Relaxed structures: Fm-3m Pd(100) on Ia-3d Y3Al5O12(100)

18 cells of Pd(100) on 1 of Y3Al5O12(100), with [010] along [001]; the film is strained by +2.5% and +2.5% in the plane and −3.9% along its normal. The learned potential PET-MAD placed the film on the substrate, for up to three pairs of terminations. DFT then relaxed up to 6 Å on each side of the interface, with the rest of the substrate held and the rest of the film rigid, and the same atoms of each slab alone.

The interface (Al70O168Pd108Y42), relaxed in r2SCAN+rVV10:
388
Lattice="11.9803 0 0 0 11.9803 0 0 0 46.08" pbc="T T F"
O 3.439 8.163 7.062
Y 3.051 6.218 7.343
O 6.467 0.231 7.602
O 0.71 5.678 7.649
O 5.258 6.114 7.709
Al 8.244 7.058 7.718
O 7.055 8.278 7.982
O 9.736 7.795 8.157
O 1.259 9.338 8.243
O 10.672 3.393 8.307
O 8.181 5.45 8.26
O 4.756 2.677 8.404
Al 3.095 9.035 8.541
O 2.217 1.452 8.556
Al 6.03 1.472 8.671
Y 6.052 10.542 8.739
O 3.797 10.694 8.655
Al 11.917 4.566 8.783
Al 5.759 7.373 8.818
Y 0.175 7.465 8.804
Y 5.931 4.468 8.922
Y 0.064 1.6 8.993
O 7.381 2.679 9.089
Al 9.175 2.773 9.065
Al 3.051 2.941 9.067
O 9.76 1.133 9.23
O 3.469 4.728 9.183
Al 9.351 9.175 9.233
O 2.385 7.197 9.28
O 8.444 10.629 9.267
O 1.111 3.478 9.551
O 4.723 8.543 9.556
Al 0.688 10.15 9.627
O 11.035 9.409 9.757
O 11.26 5.708 10.021
Y 3.119 0.079 10.13
O 5.476 0.472 10.085
O 6.52 6.376 10.125
O 0.582 11.776 10.1
Al 9.02 11.941 10.28
Al 2.938 5.939 10.359
Y 8.965 5.95 10.377
O 2.216 9.74 10.643
O 9.313 3.623 10.681
O 8.681 8.306 10.683
O 3.353 2.392 10.76
O 11.594 1.82 11.305
O 5.647 4.16 11.256
O 0.379 7.727 11.34
O 6.375 10.197 11.251
O 7.821 0.639 11.46
O 1.749 5.366 11.536
O 4.16 6.527 11.505
O 10.181 11.38 11.531
Al 5.993 0 11.815
Y 4.468 9.026 11.767
Al 0 0.039 11.908
Y 1.491 2.988 11.91
Al 4.508 2.977 11.919
Y 7.472 2.958 11.929
Al 10.475 3.022 11.902
Al 5.955 6.003 11.86
Al 11.968 5.985 11.867
Al 7.481 8.982 11.866
Y 10.499 8.947 12.008
Al 1.443 8.953 11.996
O 7.78 5.383 12.235
O 4.196 11.361 12.2
O 1.763 0.623 12.279
O 10.187 6.591 12.256
O 5.641 1.784 12.54
O 11.581 4.232 12.5
O 6.319 7.794 12.479
O 0.322 10.181 12.559
O 9.354 2.389 13.093
O 3.363 3.601 13.093
O 2.627 8.379 13.093
O 8.617 9.591 13.093
Al 2.995 0 13.378
Y 8.985 0 13.378
Y 2.995 5.99 13.378
Al 8.985 5.99 13.378
O 11.374 0.368 13.663
O 5.384 5.622 13.663
O 0.606 6.359 13.663
O 6.596 11.612 13.663
O 1.213 2.627 14.27
O 7.203 3.363 14.27
O 10.768 8.617 14.27
O 4.777 9.354 14.27
O 3.601 1.213 14.507
O 9.591 4.777 14.507
O 8.379 7.203 14.507
O 2.389 10.768 14.507
Al 0 1.498 14.876
Y 5.99 1.498 14.876
Al 2.995 2.995 14.876
Al 8.985 2.995 14.876
Y 0 4.493 14.876
Al 5.99 4.493 14.876
Al 0 7.488 14.876
Y 5.99 7.488 14.876
Al 2.995 8.985 14.876
Al 8.985 8.985 14.876
Y 0 10.483 14.876
Al 5.99 10.483 14.876
O 8.379 1.213 15.244
O 2.389 4.777 15.244
O 3.601 7.203 15.244
O 9.591 10.768 15.244
O 10.768 2.627 15.482
O 4.777 3.363 15.482
O 1.213 8.617 15.482
O 7.203 9.354 15.482
O 0.606 0.368 16.088
O 6.596 5.622 16.088
O 11.374 6.359 16.088
O 5.384 11.612 16.088
Y 2.995 0 16.373
Al 8.985 0 16.373
Al 2.995 5.99 16.373
Y 8.985 5.99 16.373
O 2.627 2.389 16.658
O 8.617 3.601 16.658
O 9.354 8.379 16.658
O 3.363 9.591 16.658
O 6.359 1.782 17.265
O 0.368 4.208 17.265
O 5.622 7.772 17.265
O 11.612 10.198 17.265
O 10.198 0.606 17.502
O 4.208 5.384 17.502
O 1.782 6.596 17.502
O 7.772 11.374 17.502
Al 0 0 17.871
Al 5.99 0 17.871
Al 1.498 2.995 17.871
Y 4.493 2.995 17.871
Al 7.488 2.995 17.871
Y 10.483 2.995 17.871
Al 0 5.99 17.871
Al 5.99 5.99 17.871
Y 1.498 8.985 17.871
Al 4.493 8.985 17.871
Y 7.488 8.985 17.871
Al 10.483 8.985 17.871
O 4.208 0.606 18.239
O 10.198 5.384 18.239
O 7.772 6.596 18.239
O 1.782 11.374 18.239
O 0.368 1.782 18.477
O 6.359 4.208 18.477
O 11.612 7.772 18.477
O 5.622 10.198 18.477
O 8.617 2.389 19.083
O 2.627 3.601 19.083
O 3.363 8.379 19.083
O 9.354 9.591 19.083
Al 2.995 0 19.368
Y 8.985 0 19.368
Y 2.995 5.99 19.368
Al 8.985 5.99 19.368
O 6.596 0.368 19.653
O 0.606 5.622 19.653
O 5.384 6.359 19.653
O 11.374 11.612 19.653
O 4.777 2.627 20.26
O 10.768 3.363 20.26
O 7.203 8.617 20.26
O 1.213 9.354 20.26
O 2.389 1.213 20.497
O 8.379 4.777 20.497
O 9.591 7.203 20.497
O 3.601 10.768 20.497
Y 0 1.498 20.866
Al 5.99 1.498 20.866
Al 2.995 2.995 20.866
Al 8.985 2.995 20.866
Al 0 4.493 20.866
Y 5.99 4.493 20.866
Y 0 7.488 20.866
Al 5.99 7.488 20.866
Al 2.995 8.985 20.866
Al 8.985 8.985 20.866
Al 0 10.483 20.866
Y 5.99 10.483 20.866
O 9.591 1.213 21.234
O 3.601 4.777 21.234
O 2.389 7.203 21.234
O 8.379 10.768 21.234
O 7.203 2.627 21.472
O 1.213 3.363 21.472
O 4.777 8.617 21.472
O 10.768 9.354 21.472
O 5.384 0.368 22.078
O 11.374 5.622 22.078
O 6.596 6.359 22.078
O 0.606 11.612 22.078
Y 2.995 0 22.363
Al 8.985 0 22.363
Al 2.995 5.99 22.363
Y 8.985 5.99 22.363
O 3.363 2.389 22.648
O 9.354 3.601 22.648
O 8.617 8.379 22.648
O 2.627 9.591 22.648
O 11.63 1.772 23.25
O 5.615 4.203 23.223
O 0.355 7.766 23.237
O 6.345 10.195 23.247
O 7.749 0.597 23.464
O 1.787 5.373 23.502
O 4.2 6.594 23.508
O 10.21 11.41 23.521
Y 1.497 2.991 23.85
Al 4.479 3.015 23.846
Y 7.466 2.967 23.815
Al 10.495 2.977 23.83
Al 5.958 5.983 23.846
Al 1.491 8.969 23.827
Y 4.488 8.981 23.838
Al 7.48 8.987 23.849
Al 0.036 0.011 23.894
Al 5.957 0.006 23.86
Al 0.03 5.973 23.857
Y 10.483 8.979 23.855
O 7.754 5.341 24.201
O 10.21 6.551 24.214
O 1.796 0.608 24.253
O 4.188 11.41 24.254
O 0.371 10.19 24.439
O 5.607 1.809 24.454
O 11.611 4.173 24.494
O 6.354 7.772 24.458
O 9.344 2.312 24.979
O 3.341 3.66 25.036
O 2.615 8.315 25.014
O 8.626 9.614 25.03
Al 8.977 5.939 25.304
Y 8.933 11.937 25.342
Al 2.987 0.017 25.474
O 5.391 5.606 25.626
Y 3.001 5.996 25.558
O 0.621 6.322 25.633
O 6.594 11.662 25.623
O 11.481 0.354 25.779
O 10.823 8.607 26.204
O 4.756 9.441 26.182
O 7.214 3.281 26.291
O 8.418 7.225 26.344
O 1.225 2.53 26.373
O 3.608 1.322 26.467
O 9.498 4.704 26.474
O 2.353 10.696 26.466
Al 9.024 2.884 26.669
Al 3 3.03 26.735
Al 2.992 8.984 26.679
Y 5.816 1.49 26.839
Al 6.024 4.481 26.821
Al 0.033 7.463 26.831
Y 6.025 7.525 26.787
Al 8.965 8.995 26.813
Y 0.109 10.399 26.783
Al 5.984 10.519 26.828
Y 0.001 4.459 26.86
Al 0.007 1.464 27.08
O 9.662 10.725 27.144
O 8.47 1.187 27.225
O 2.269 4.667 27.279
O 3.778 7.389 27.256
O 7.189 9.366 27.313
O 10.707 2.637 27.376
O 4.725 3.445 27.412
O 1.3 8.551 27.405
O 6.813 5.635 27.877
O 11.326 6.324 27.982
O 5.5 11.661 28.068
Y 9.027 6.094 28.197
Al 9.323 0.028 28.288
O 9.307 8.279 28.506
Pd 0.124 11.694 29.336
Pd 2.266 5.279 29.4
Pd 4.043 7.395 29.411
Pd 2.207 1.42 29.507
Pd 2.075 9.474 29.483
Pd 4.211 3.315 29.575
Pd 4.093 11.409 29.573
Pd 0.399 3.356 29.749
Pd 6.006 9.444 29.674
Pd 6.229 1.395 29.833
Pd 10.267 1.642 29.754
Pd 8.189 3.416 29.828
Pd 6.05 5.469 29.792
Pd 0.231 7.31 29.762
Pd 10.243 9.532 29.803
Pd 7.895 7.707 30.012
Pd 10.425 5.088 30.117
Pd 8.045 11.314 30.078
Pd 2.2 11.383 31.415
Pd 4.132 5.417 31.537
Pd 2.223 7.392 31.507
Pd 0.253 9.425 31.531
Pd 4.06 9.371 31.517
Pd 0.304 1.39 31.608
Pd 4.133 1.389 31.572
Pd 2.32 3.38 31.578
Pd 6.135 3.404 31.621
Pd 8.164 5.439 31.607
Pd 10.189 7.412 31.614
Pd 10.282 11.469 31.571
Pd 8.205 1.429 31.708
Pd 0.457 5.368 31.674
Pd 6.014 7.451 31.654
Pd 6.002 11.351 31.695
Pd 10.206 3.288 31.841
Pd 8.193 9.451 31.851
Pd 2.171 9.398 33.444
Pd 2.213 1.38 33.479
Pd 6.145 1.395 33.486
Pd 10.231 1.35 33.54
Pd 0.277 3.393 33.503
Pd 4.197 3.393 33.485
Pd 8.139 3.425 33.508
Pd 2.267 5.4 33.523
Pd 6.141 5.418 33.456
Pd 10.219 5.421 33.463
Pd 0.232 7.398 33.457
Pd 4.127 7.413 33.487
Pd 8.169 7.377 33.488
Pd 6.106 9.389 33.518
Pd 10.261 9.418 33.485
Pd 0.256 11.38 33.458
Pd 4.1 11.372 33.495
Pd 8.172 11.421 33.519
Pd 0.197 1.404 35.339
Pd 4.19 1.404 35.339
Pd 8.184 1.404 35.339
Pd 2.193 3.401 35.339
Pd 6.187 3.401 35.339
Pd 10.18 3.401 35.339
Pd 0.197 5.397 35.339
Pd 4.19 5.397 35.339
Pd 8.184 5.397 35.339
Pd 2.193 7.394 35.339
Pd 6.187 7.394 35.339
Pd 10.18 7.394 35.339
Pd 0.197 9.391 35.339
Pd 4.19 9.391 35.339
Pd 8.184 9.391 35.339
Pd 2.193 11.388 35.339
Pd 6.187 11.388 35.339
Pd 10.18 11.388 35.339
Pd 2.194 1.405 37.191
Pd 6.187 1.405 37.191
Pd 10.181 1.405 37.191
Pd 0.197 3.401 37.191
Pd 4.191 3.401 37.191
Pd 8.184 3.401 37.191
Pd 2.194 5.398 37.191
Pd 6.187 5.398 37.191
Pd 10.181 5.398 37.191
Pd 0.197 7.395 37.191
Pd 4.191 7.395 37.191
Pd 8.184 7.395 37.191
Pd 2.194 9.392 37.191
Pd 6.187 9.392 37.191
Pd 10.181 9.392 37.191
Pd 0.197 11.388 37.191
Pd 4.191 11.388 37.191
Pd 8.184 11.388 37.191
Pd 0.197 1.405 39.033
Pd 4.191 1.405 39.033
Pd 8.184 1.405 39.033
Pd 2.194 3.401 39.033
Pd 6.187 3.401 39.033
Pd 10.181 3.401 39.033
Pd 0.197 5.398 39.033
Pd 4.191 5.398 39.033
Pd 8.184 5.398 39.033
Pd 2.194 7.395 39.033
Pd 6.187 7.395 39.033
Pd 10.181 7.395 39.033
Pd 0.197 9.391 39.033
Pd 4.191 9.391 39.033
Pd 8.184 9.391 39.033
Pd 2.194 11.388 39.033
Pd 6.187 11.388 39.033
Pd 10.181 11.388 39.033

The strained slab of Fm-3m Pd(100) alone (Pd108), relaxed in r2SCAN+rVV10:
108
Lattice="11.9803 0 0 0 11.9803 0 0 0 22.4" pbc="T T F"
Pd 2.203 1.378 6.579
Pd 6.195 1.379 6.578
Pd 10.19 1.379 6.579
Pd 0.21 3.378 6.578
Pd 4.199 3.376 6.579
Pd 8.194 3.377 6.578
Pd 2.2 5.37 6.58
Pd 6.196 5.372 6.579
Pd 10.189 5.374 6.58
Pd 0.205 7.368 6.579
Pd 4.198 7.367 6.579
Pd 8.191 7.369 6.579
Pd 2.201 9.364 6.579
Pd 6.194 9.364 6.578
Pd 10.188 9.364 6.579
Pd 0.205 11.362 6.58
Pd 4.199 11.361 6.579
Pd 8.191 11.362 6.58
Pd 0.205 1.379 8.421
Pd 4.199 1.377 8.421
Pd 8.192 1.379 8.42
Pd 2.202 3.374 8.423
Pd 6.195 3.375 8.421
Pd 10.189 3.375 8.421
Pd 0.205 5.372 8.423
Pd 4.198 5.371 8.422
Pd 8.191 5.372 8.422
Pd 2.201 7.368 8.422
Pd 6.194 7.368 8.422
Pd 10.188 7.369 8.422
Pd 0.204 9.364 8.422
Pd 4.198 9.364 8.421
Pd 8.19 9.364 8.422
Pd 2.201 11.361 8.422
Pd 6.195 11.361 8.421
Pd 10.188 11.361 8.421
Pd 2.2 1.376 10.274
Pd 6.194 1.377 10.274
Pd 10.187 1.377 10.273
Pd 0.204 3.373 10.274
Pd 4.197 3.373 10.274
Pd 8.191 3.373 10.274
Pd 2.2 5.37 10.275
Pd 6.194 5.369 10.274
Pd 10.187 5.37 10.274
Pd 0.203 7.367 10.274
Pd 4.197 7.367 10.274
Pd 8.19 7.367 10.274
Pd 2.2 9.363 10.275
Pd 6.193 9.363 10.274
Pd 10.187 9.364 10.274
Pd 0.204 11.361 10.273
Pd 4.197 11.361 10.274
Pd 8.19 11.361 10.274
Pd 0.204 1.376 12.128
Pd 4.197 1.376 12.128
Pd 8.191 1.376 12.128
Pd 2.2 3.373 12.128
Pd 6.194 3.373 12.128
Pd 10.187 3.373 12.128
Pd 0.204 5.369 12.128
Pd 4.197 5.369 12.128
Pd 8.191 5.369 12.128
Pd 2.2 7.366 12.128
Pd 6.194 7.366 12.128
Pd 10.187 7.366 12.128
Pd 0.204 9.363 12.128
Pd 4.197 9.363 12.128
Pd 8.191 9.363 12.128
Pd 2.2 11.359 12.128
Pd 6.194 11.359 12.128
Pd 10.187 11.359 12.128
Pd 2.201 1.376 13.98
Pd 6.194 1.376 13.98
Pd 10.188 1.376 13.98
Pd 0.204 3.373 13.98
Pd 4.198 3.373 13.98
Pd 8.191 3.373 13.98
Pd 2.201 5.37 13.98
Pd 6.194 5.37 13.98
Pd 10.188 5.37 13.98
Pd 0.204 7.367 13.98
Pd 4.198 7.367 13.98
Pd 8.191 7.367 13.98
Pd 2.201 9.363 13.98
Pd 6.194 9.363 13.98
Pd 10.188 9.363 13.98
Pd 0.204 11.36 13.98
Pd 4.198 11.36 13.98
Pd 8.191 11.36 13.98
Pd 0.204 1.376 15.822
Pd 4.198 1.376 15.822
Pd 8.191 1.376 15.822
Pd 2.201 3.373 15.822
Pd 6.194 3.373 15.822
Pd 10.188 3.373 15.822
Pd 0.204 5.37 15.822
Pd 4.198 5.37 15.822
Pd 8.191 5.37 15.822
Pd 2.201 7.366 15.822
Pd 6.194 7.366 15.822
Pd 10.188 7.366 15.822
Pd 0.204 9.363 15.822
Pd 4.198 9.363 15.822
Pd 8.191 9.363 15.822
Pd 2.201 11.36 15.822
Pd 6.194 11.36 15.822
Pd 10.188 11.36 15.822
